Relaxed crystal structures

Rb2C2O4 (Pbam), relaxed in PBEsol:
{"group": "Pbam", "cell": {"a": 11.28, "b": 6.278, "c": 3.593}, "sites": [["Rb", "4h", 0.8491, 0.4026, 0.5], ["C", "4g", 0.0588, 0.0691, 0], ["O", "4g", 0.0466, 0.2685, 0], ["O", "4g", 0.1557, 0.9685, 0]]}

RbC2O4F (P4/mbm), relaxed in r2SCAN:
{"group": "P4/mbm", "cell": {"a": 7.172, "c": 5.416}, "sites": [["Rb", "2b", 0, 0, 0.5], ["F", "2a", 0, 0, 0], ["C", "4g", 0.1761, 0.6761, 0], ["O", "8k", 0.173, 0.673, 0.2144]]}

RbC2O4F (Pmc21), relaxed in r2SCAN:
{"group": "Pmc2_1", "cell": {"a": 5.751, "b": 6.677, "c": 7.366}, "sites": [["Rb", "2b", 0.5, 0.8112, 0], ["F", "2a", 0, 0.81, 0.1047], ["C", "2a", 0, 0.0193, 0.1837], ["O", "4c", 0.1976, 0.0788, 0.2055], ["C", "2a", 0, 0.4538, 0.8851], ["O", "4c", 0.2018, 0.4533, 0.8857]]}

Rb2CO2(C2O4) (P2/m), relaxed in r2SCAN:
{"group": "P2/m", "cell": {"a": 8.713, "b": 3.698, "c": 6.008, "beta": 102.63}, "sites": [["Rb", "2n", 0.2004, 0.5, 0.466], ["C", "2m", 0.079, 0, 0.9548], ["O", "2m", 0.0636, 0, 0.7417], ["O", "2m", 0.2059, 0, 0.1011], ["C", "1d", 0.5, 0, 0], ["O", "2m", 0.4513, 0, 0.8039]]}

Rb2C2O4 (Cmmm), relaxed in r2SCAN:
{"group": "Cmmm", "cell": {"a": 6.943, "b": 10.47, "c": 3.592}, "sites": [["Rb", "4i", 0, 0.2033, 0], ["C", "4h", 0.3858, 0, 0.5], ["O", "8q", 0.196, 0.393, 0.5]]}

Rb4CO2(C2O4)2 (P2/m), relaxed in r2SCAN:
{"group": "P2/m", "cell": {"a": 14.302, "b": 3.64, "c": 6.129, "beta": 91.37}, "sites": [["Rb", "2n", 0.3217, 0.5, 0.4218], ["Rb", "2n", 0.0825, 0.5, 0.222], ["C", "2m", 0.2506, 0, 0.8904], ["C", "2m", 0.1576, 0, 0.7442], ["O", "2m", 0.2406, 0, 0.0937], ["O", "2m", 0.1675, 0, 0.541], ["O", "2m", 0.3263, 0, 0.7914], ["O", "2m", 0.081, 0, 0.8405], ["C", "1d", 0.5, 0, 0], ["O", "2m", 0.4698, 0, 0.1743]]}

Rb2CO2(C2O4) (P2/m), relaxed in r2SCAN:
{"group": "P2/m", "cell": {"a": 8.073, "b": 3.713, "c": 6.072, "beta": 95.62}, "sites": [["Rb", "2n", 0.2042, 0.5, 0.4277], ["C", "2m", 0.0846, 0, 0.9427], ["O", "2m", 0.0703, 0, 0.7344], ["O", "2m", 0.2178, 0, 0.0672], ["C", "1e", 0.5, 0.5, 0], ["O", "2n", 0.4768, 0.5, 0.8084]]}

Rb4CO2(C2O4)2 (P2/m), relaxed in r2SCAN:
{"group": "P2/m", "cell": {"a": 13.914, "b": 3.646, "c": 6.157, "beta": 96.54}, "sites": [["Rb", "2n", 0.3291, 0.5, 0.4875], ["Rb", "2n", 0.085, 0.5, 0.2389], ["C", "2m", 0.2595, 0, 0.942], ["C", "2m", 0.1625, 0, 0.7787], ["O", "2m", 0.2498, 0, 0.1426], ["O", "2m", 0.1716, 0, 0.5779], ["O", "2m", 0.3372, 0, 0.8576], ["O", "2m", 0.0838, 0, 0.8605], ["C", "1e", 0.5, 0.5, 0], ["O", "2n", 0.4864, 0.5, 0.1825]]}

CdC2O4 (P21/c), relaxed in r2SCAN:
{"group": "P2_1/n", "cell": {"a": 5.831, "b": 5.295, "c": 5.853, "beta": 114.07}, "sites": [["Cd", "2a", 0, 0, 0], ["C", "4e", 0.083, 0.1209, 0.5382], ["O", "4e", 0.1787, 0.1942, 0.3908], ["O", "4e", 0.1116, 0.2284, 0.7375]]}

Rb4CO2(C2O4)2 (Amm2), relaxed in r2SCAN:
{"group": "Amm2", "cell": {"a": 3.653, "b": 27.767, "c": 6.156}, "sites": [["Rb", "4e", 0.5, 0.0885, 0.598], ["Rb", "4e", 0.5, 0.2102, 0.4086], ["C", "4d", 0, 0.123, 0.0741], ["C", "4d", 0, 0.1713, 0.9358], ["O", "4d", 0, 0.1278, 0.2773], ["O", "4d", 0, 0.1668, 0.7327], ["O", "4d", 0, 0.0843, 0.9701], ["O", "4d", 0, 0.2104, 0.0383], ["C", "2b", 0.5, 0, 0.0562], ["O", "2b", 0.5, 0, 0.2448], ["O", "2b", 0.5, 0, 0.8678]]}

Rb4CO2(C2O4)2 (P2/m), relaxed in r2SCAN:
{"group": "P2/m", "cell": {"a": 10.618, "b": 3.704, "c": 8.279, "beta": 93.04}, "sites": [["Rb", "2n", 0.3084, 0.5, 0.2478], ["Rb", "2n", 0.7642, 0.5, 0.286], ["C", "2m", 0.5545, 0, 0.0687], ["O", "2m", 0.523, 0, 0.2134], ["O", "2m", 0.6655, 0, 0.0237], ["C", "2m", 0.0407, 0, 0.4217], ["O", "2m", 0.1594, 0, 0.4461], ["O", "2m", -0.0186, 0, 0.2873], ["C", "1b", 0, 0.5, 0], ["O", "2n", 0.1091, 0.5, 0.0107]]}

Rb2C2O5 (P-1), relaxed in r2SCAN:
{"group": "P-1", "cell": {"a": 4.562, "b": 6.721, "c": 10.328, "alpha": 80.46, "beta": 87.32, "gamma": 87.14}, "sites": [["Rb", "2i", 0.2013, 0.1811, 0.0651], ["Rb", "2i", 0.2511, 0.7212, 0.581], ["C", "2i", 0.3226, 0.6207, 0.2113], ["C", "2i", 0.3306, 0.1507, 0.6995], ["O", "2i", 0.2171, 0.1484, 0.5922], ["O", "2i", 0.2196, 0.452, 0.2513], ["O", "2i", 0.2945, 0.733, 0.1045], ["O", "2i", 0.3108, 0.028, 0.8028], ["O", "2i", 0.4954, 0.6775, 0.3094]]}
